Relaxed structures: Cmc21 SrBi2Ta2O9(100) on P21/m HfSe3(001)

2 cells of SrBi2Ta2O9(100) on 3 of HfSe3(001), with [010] along [100]; the film is strained by +1.2% and −2.8% in the plane and +1.3% along its normal. The learned potential PET-MAD placed the film on the substrate, for up to three pairs of terminations. DFT then relaxed up to 6 Å on each side of the interface, with the rest of the substrate held and the rest of the film rigid, and the same atoms of each slab alone.

The interface (16 Bi, 18 Hf, 72 O, 54 Se, 8 Sr and 16 Ta atoms), relaxed in r2SCAN+rVV10:
184
Lattice="0 5.3766 0 -11.1691 0 0 0 0 67.2" pbc="T T F"
Se -10.245 2.143 7.243
Se -6.521 2.143 7.243
Se -2.799 2.143 7.243
Se -10.237 5.163 7.222
Se -6.514 5.163 7.222
Se -2.791 5.163 7.222
Hf -8.38 0.96 8.843
Hf -4.656 0.96 8.843
Hf -0.933 0.96 8.843
Se -8.377 3.65 9.833
Se -4.654 3.65 9.833
Se -0.93 3.65 9.833
Se -10.239 0.956 10.813
Se -6.516 0.956 10.813
Se -2.793 0.956 10.813
Hf -10.238 3.645 11.8
Hf -6.515 3.645 11.8
Hf -2.792 3.645 11.8
Se -8.377 2.452 13.398
Se -4.654 2.452 13.398
Se -0.931 2.452 13.398
Se -8.377 4.816 13.43
Se -4.654 4.816 13.43
Se -0.931 4.816 13.43
Se -10.238 1.014 16.64
Se -6.515 1.014 16.64
Se -2.792 1.014 16.64
Se -10.238 3.378 16.673
Se -6.515 3.378 16.673
Se -2.792 3.378 16.673
Hf -8.377 2.184 18.27
Hf -4.654 2.184 18.27
Hf -0.931 2.184 18.27
Se -8.377 4.875 19.249
Se -4.654 4.875 19.249
Se -0.931 4.875 19.249
Se -10.238 2.185 20.237
Se -6.515 2.185 20.237
Se -2.792 2.185 20.237
Hf -10.238 4.876 21.215
Hf -6.515 4.876 21.215
Hf -2.792 4.876 21.215
Se -8.377 0.67 22.845
Se -4.654 0.67 22.845
Se -0.931 0.67 22.845
Se -8.377 3.683 22.813
Se -4.654 3.683 22.813
Se -0.931 3.683 22.813
Se -10.238 2.244 26.056
Se -6.515 2.244 26.056
Se -2.792 2.244 26.056
Se -10.238 4.609 26.088
Se -6.515 4.609 26.088
Se -2.792 4.609 26.088
Hf -8.377 3.415 27.686
Hf -4.654 3.415 27.686
Hf -0.931 3.415 27.686
Se -8.381 0.74 28.666
Se -4.649 0.708 28.666
Se -0.928 0.743 28.669
Se -6.516 3.412 29.648
Se -10.238 3.407 29.654
Se -2.791 3.416 29.652
Hf -10.237 0.73 30.645
Hf -6.516 0.719 30.63
Hf -2.788 0.731 30.64
Se -4.675 2.012 32.079
Se -8.38 4.83 32.103
Se -0.911 4.815 32.079
Se -8.352 1.802 32.401
Se -0.959 1.784 32.442
Se -4.64 5.044 32.412
O -9.712 3.483 34.83
O -6.832 3.886 34.79
O -4.061 2.956 34.934
O -1.354 4.048 34.986
Bi -8.092 2.676 35.829
Bi -5.145 4.426 35.849
Bi -2.326 2.534 35.951
Bi -10.856 4.635 36.056
O -5.681 2.826 37.248
O -8.427 4.322 37.236
O -0.007 2.836 37.256
O -2.86 4.195 37.285
O -1.563 0.98 38.941
O -9.95 0.726 38.982
O -4.353 0.737 38.952
O -7.152 0.986 38.988
Ta -5.603 2.235 39.031
Ta -8.38 4.864 39.046
Ta -2.814 4.856 39.048
Ta -0.006 2.23 39.059
O -9.731 3.451 39.511
O -4.166 3.454 39.525
O -6.951 3.64 39.513
O -1.358 3.638 39.515
O -5.671 1.996 41.145
O -0.086 1.996 41.145
Sr -8.304 2.219 41.146
Sr -2.719 2.219 41.146
Sr -11.097 4.872 41.145
Sr -5.513 4.872 41.145
O -8.46 5.097 41.146
O -2.875 5.097 41.146
O -9.719 3.43 42.884
O -4.134 3.43 42.884
O -6.927 3.66 42.886
O -1.343 3.66 42.886
O -9.99 0.686 43.257
O -4.406 0.686 43.257
O -7.195 1.027 43.266
O -1.61 1.027 43.266
Ta -5.587 2.207 43.271
Ta -0.002 2.207 43.271
Ta -8.38 4.886 43.27
Ta -2.796 4.886 43.27
O -5.66 2.516 45.127
O -0.076 2.516 45.127
O -8.468 4.577 45.126
O -2.883 4.577 45.126
Bi -10.754 4.754 46.148
Bi -5.17 4.754 46.148
Bi -7.967 2.33 46.154
Bi -2.382 2.33 46.154
O -9.534 0.799 47.402
O -3.95 0.799 47.402
O -6.745 0.918 47.407
O -1.16 0.918 47.407
O -9.536 3.487 47.427
O -3.951 3.487 47.427
O -6.745 3.604 47.424
O -1.16 3.604 47.424
Bi -10.756 2.066 48.681
Bi -5.171 2.066 48.681
Bi -7.964 5.021 48.681
Bi -2.379 5.021 48.681
O -8.459 1.89 49.705
O -2.875 1.89 49.705
O -5.662 5.202 49.704
O -0.077 5.202 49.704
Ta -8.379 2.197 51.561
Ta -2.795 2.197 51.561
O -9.991 3.372 51.57
O -4.407 3.372 51.57
O -7.196 3.717 51.569
O -1.611 3.717 51.569
Ta -5.587 4.894 51.561
Ta -0.002 4.894 51.561
O -9.716 0.739 51.946
O -4.131 0.739 51.946
O -6.925 0.974 51.943
O -1.34 0.974 51.943
Sr -11.097 2.184 53.685
Sr -5.513 2.184 53.685
O -8.46 2.408 53.685
O -2.875 2.408 53.685
O -5.671 4.685 53.684
O -0.086 4.685 53.684
Sr -8.304 4.907 53.686
Sr -2.719 4.907 53.686
O -9.742 0.763 55.322
O -4.158 0.763 55.322
O -6.95 0.95 55.324
O -1.365 0.95 55.324
Ta -8.391 2.175 55.787
Ta -2.807 2.175 55.787
O -9.953 3.415 55.848
O -4.368 3.415 55.848
Ta -5.599 4.917 55.789
Ta -0.014 4.917 55.789
O -7.159 3.674 55.855
O -1.574 3.674 55.855
O -5.621 0.112 57.586
O -0.037 0.112 57.586
O -8.421 1.603 57.585
O -2.837 1.603 57.585
Bi -10.832 1.813 58.898
Bi -5.247 1.813 58.898
Bi -8.04 5.3 58.923
Bi -2.455 5.3 58.923
O -9.678 0.54 59.996
O -4.094 0.54 59.996
O -6.884 1.216 59.991
O -1.299 1.216 59.991

The strained slab of Cmc21 SrBi2Ta2O9(100) alone (16 Bi, 72 O, 8 Sr and 16 Ta atoms), relaxed in r2SCAN+rVV10:
112
Lattice="0 5.3766 0 -11.1691 0 0 0 0 38.4" pbc="T T F"
O -9.681 3.208 6.628
O -4.097 3.208 6.628
O -6.887 3.91 6.633
O -1.302 3.909 6.633
Bi -8.03 2.604 7.688
Bi -2.446 2.603 7.688
Bi -10.822 4.5 7.705
Bi -5.237 4.5 7.705
O -5.634 2.81 9.033
O -0.049 2.809 9.033
O -8.428 4.277 9.034
O -2.843 4.277 9.034
O -9.947 0.725 10.759
O -4.363 0.725 10.758
O -7.154 0.982 10.757
O -1.57 0.982 10.757
Ta -5.598 2.227 10.829
Ta -0.013 2.227 10.829
Ta -8.39 4.859 10.83
Ta -2.805 4.859 10.83
O -9.738 3.447 11.296
O -4.154 3.447 11.296
O -6.946 3.636 11.294
O -1.362 3.636 11.294
O -5.671 1.992 12.93
O -0.086 1.992 12.93
Sr -8.304 2.215 12.932
Sr -2.719 2.215 12.932
Sr -11.097 4.868 12.931
Sr -5.513 4.868 12.931
O -8.46 5.093 12.931
O -2.875 5.093 12.931
O -9.719 3.427 14.669
O -4.134 3.427 14.669
O -6.927 3.657 14.671
O -1.343 3.657 14.671
O -9.99 0.682 15.042
O -4.406 0.682 15.042
O -7.195 1.023 15.051
O -1.61 1.023 15.051
Ta -5.587 2.204 15.056
Ta -0.002 2.204 15.056
Ta -8.38 4.882 15.056
Ta -2.796 4.882 15.056
O -5.66 2.512 16.912
O -0.076 2.512 16.912
O -8.468 4.573 16.911
O -2.883 4.573 16.911
Bi -7.967 2.327 17.939
Bi -2.382 2.327 17.939
Bi -10.754 4.75 17.933
Bi -5.17 4.75 17.933
O -9.534 0.795 19.187
O -3.95 0.795 19.187
O -6.745 0.914 19.192
O -1.16 0.914 19.192
O -9.536 3.483 19.212
O -3.951 3.483 19.212
O -6.745 3.601 19.209
O -1.16 3.601 19.209
Bi -10.756 2.062 20.466
Bi -5.171 2.062 20.466
Bi -7.964 5.017 20.466
Bi -2.379 5.017 20.466
O -8.459 1.886 21.49
O -2.875 1.886 21.49
O -5.662 5.198 21.489
O -0.077 5.198 21.489
Ta -8.379 2.193 23.346
Ta -2.795 2.193 23.346
Ta -5.587 4.89 23.346
Ta -0.002 4.89 23.346
O -9.991 3.368 23.356
O -4.407 3.368 23.356
O -7.196 3.713 23.355
O -1.611 3.713 23.355
O -9.716 0.736 23.732
O -4.131 0.736 23.732
O -6.925 0.97 23.728
O -1.34 0.97 23.728
Sr -11.097 2.18 25.47
Sr -5.513 2.18 25.47
O -8.46 2.405 25.47
O -2.875 2.405 25.47
O -5.671 4.681 25.47
O -0.086 4.681 25.47
Sr -8.304 4.903 25.471
Sr -2.719 4.903 25.471
O -9.742 0.759 27.107
O -4.158 0.759 27.107
O -6.95 0.946 27.109
O -1.365 0.946 27.109
Ta -8.391 2.171 27.572
Ta -2.807 2.171 27.572
O -9.953 3.411 27.633
O -4.368 3.411 27.633
O -7.159 3.67 27.64
O -1.574 3.67 27.64
Ta -5.599 4.913 27.574
Ta -0.014 4.913 27.574
O -5.621 0.108 29.372
O -0.037 0.108 29.372
O -8.421 1.6 29.37
O -2.837 1.6 29.37
Bi -10.832 1.809 30.683
Bi -5.247 1.809 30.683
Bi -8.04 5.296 30.708
Bi -2.455 5.296 30.708
O -9.678 0.536 31.781
O -4.094 0.536 31.781
O -6.884 1.212 31.776
O -1.299 1.212 31.776
